Relaxed structures: I4/mmm In(101) on P-6m2 TaN(11-20)

3 cells of In(101) on 2 of TaN(11-20), with [10-1] along [0001]; the film is strained by +2.3% and +0.0% in the plane and −1.8% along its normal. The learned potential PET-MAD placed the film on the substrate, for up to three pairs of terminations. DFT then relaxed up to 6 Å on each side of the interface, with the rest of the substrate held and the rest of the film rigid, and the same atoms of each slab alone.

The interface (In15N16Ta16), relaxed in r2SCAN+rVV10:
47
Lattice="-5.7615 0 0 -2.8808 -5.0758 0 0 0 38.4" pbc="T T F"
N -7.197 -4.141 7.742
N -4.316 -4.141 7.742
Ta -5.757 -2.665 7.698
Ta -2.876 -2.665 7.698
Ta -8.637 -5.068 9.023
Ta -5.756 -5.068 9.023
N -4.32 -1.694 9.046
N -1.439 -1.694 9.046
Ta -5.759 -2.539 10.538
Ta -2.878 -2.539 10.538
N -7.202 -4.232 10.555
N -4.322 -4.232 10.555
N -4.322 -1.681 11.995
N -1.441 -1.681 11.995
Ta -5.76 0 11.99
Ta -2.879 0 11.99
N -7.202 -4.223 13.46
N -4.321 -4.223 13.461
Ta -5.762 -2.533 13.469
Ta -2.88 -2.534 13.469
Ta -5.761 -5.068 14.927
Ta -2.882 -5.067 14.928
N -4.322 -1.696 14.912
N -1.44 -1.693 14.924
N -7.203 -4.209 16.398
N -4.321 -4.214 16.414
Ta -5.754 -2.529 16.427
Ta -2.889 -2.524 16.426
N -4.325 -1.584 17.652
N -1.445 -1.577 17.692
Ta -5.74 -0.071 17.833
Ta -2.906 -0.063 17.833
In -7.216 -2.922 19.52
In -4.339 -4.075 20.159
In -4.27 -1.042 20.422
In -1.649 -1.531 22.397
In -7.428 -4.737 22.989
In -4.585 -3.173 22.971
In -5.513 -4.888 25.506
In -2.632 -3.196 25.506
In -5.513 -1.504 25.506
In -3.61 -4.895 28.082
In -6.491 -3.203 28.082
In -3.61 -1.511 28.082
In -7.46 -4.886 30.76
In -4.58 -3.194 30.76
In -1.699 -1.502 30.76

The strained slab of I4/mmm In(101) alone (In15), relaxed in r2SCAN+rVV10:
15
Lattice="-5.7615 0 0 -2.8808 -5.0758 0 0 0 24" pbc="T T F"
In -3.673 -4.839 6.636
In -6.554 -3.146 6.636
In -3.674 -1.454 6.635
In -7.538 -4.816 9.365
In -4.657 -3.123 9.365
In -1.777 -1.431 9.365
In -5.592 -4.814 11.989
In -2.711 -3.122 11.989
In -5.592 -1.43 11.989
In -3.689 -4.821 14.566
In -6.57 -3.128 14.566
In -3.689 -1.437 14.566
In -7.539 -4.812 17.244
In -4.659 -3.12 17.244
In -1.778 -1.428 17.244
